Relaxed crystal structures

Mo3Sb4Te2S6 (P-6m2), relaxed in PBEsol:
{"group": "P-6m2", "cell": {"a": 3.18, "c": 37.475}, "sites": [["Mo", "1a", 0, 0, 0], ["Mo", "2g", 0, 0, 0.3246], ["S", "2h", "1/3", "2/3", 0.0414], ["S", "2h", "1/3", "2/3", 0.2834], ["S", "2h", "1/3", "2/3", 0.3661], ["Sb", "2g", 0, 0, 0.1246], ["Sb", "2g", 0, 0, 0.2003], ["Te", "2g", 0, 0, 0.4567]]}

Nb4Mo11 (I4/m), relaxed in r2SCAN:
{"group": "I4/m", "cell": {"a": 7.12, "c": 9.596}, "sites": [["Mo", "2a", 0, 0, 0], ["Mo", "4e", 0, 0, 0.3292], ["Nb", "8h", 0.1999, 0.3999, 0], ["Mo", "16i", 0.2017, 0.4003, 0.3306]]}

Mo3Ir4Sn8 (P-3m1), relaxed in r2SCAN:
{"group": "P-3m1", "cell": {"a": 4.501, "c": 16.833}, "sites": [["Mo", "1a", 0, 0, 0], ["Mo", "2d", "1/3", "2/3", 0.0536], ["Sn", "2d", "2/3", "1/3", 0.1149], ["Ir", "2c", 0, 0, 0.1666], ["Sn", "2d", "1/3", "2/3", 0.2303], ["Sn", "2c", 0, 0, 0.3359], ["Ir", "2d", "1/3", "2/3", 0.3903], ["Sn", "2d", "2/3", "1/3", 0.4457]]}

Ti2Mo3S10 (P3m1), relaxed in r2SCAN:
{"group": "P3m1", "cell": {"a": 3.262, "c": 31.485}, "sites": [["S", "1b", "1/3", "2/3", 0], ["Ti", "1a", 0, 0, 0.0466], ["S", "1c", "2/3", "1/3", 0.0931], ["S", "1b", "1/3", "2/3", 0.1935], ["Ti", "1a", 0, 0, 0.24], ["S", "1c", "2/3", "1/3", 0.2866], ["S", "1b", "1/3", "2/3", 0.3899], ["Mo", "1c", "2/3", "1/3", 0.4384], ["S", "1b", "1/3", "2/3", 0.4869], ["S", "1c", "2/3", "1/3", 0.5937], ["Mo", "1b", "1/3", "2/3", 0.6423], ["S", "1c", "2/3", "1/3", 0.6908], ["S", "1a", 0, 0, 0.7965], ["Mo", "1c", "2/3", "1/3", 0.845], ["S", "1a", 0, 0, 0.8936]]}

Ti2Mo3S10 (Cm), relaxed in r2SCAN:
{"group": "Cm", "cell": {"a": 5.67, "b": 16.239, "c": 6.529, "beta": 106.57}, "sites": [["Mo", "2a", 0, 0, 0], ["Mo", "4b", -0.0071, 0.1998, 0.0005], ["Ti", "4b", -0.0102, 0.3974, 0], ["S", "2a", 0.411, 0, 0.2421], ["S", "4b", 0.4017, 0.2027, 0.2446], ["S", "4b", 0.4117, 0.4018, 0.2419], ["S", "2a", 0.2523, 0, 0.7584], ["S", "4b", 0.2413, 0.2028, 0.7565], ["S", "4b", 0.2529, 0.4016, 0.7588]]}

TiS2 (R3m), no spin, relaxed in r2SCAN:
{"group": "R3m", "cell": {"a": 3.346, "c": 18.883}, "sites": [["Ti", "3a", 0, 0, 0], ["S", "3a", 0, 0, 0.2544], ["S", "3a", 0, 0, 0.4126]]}
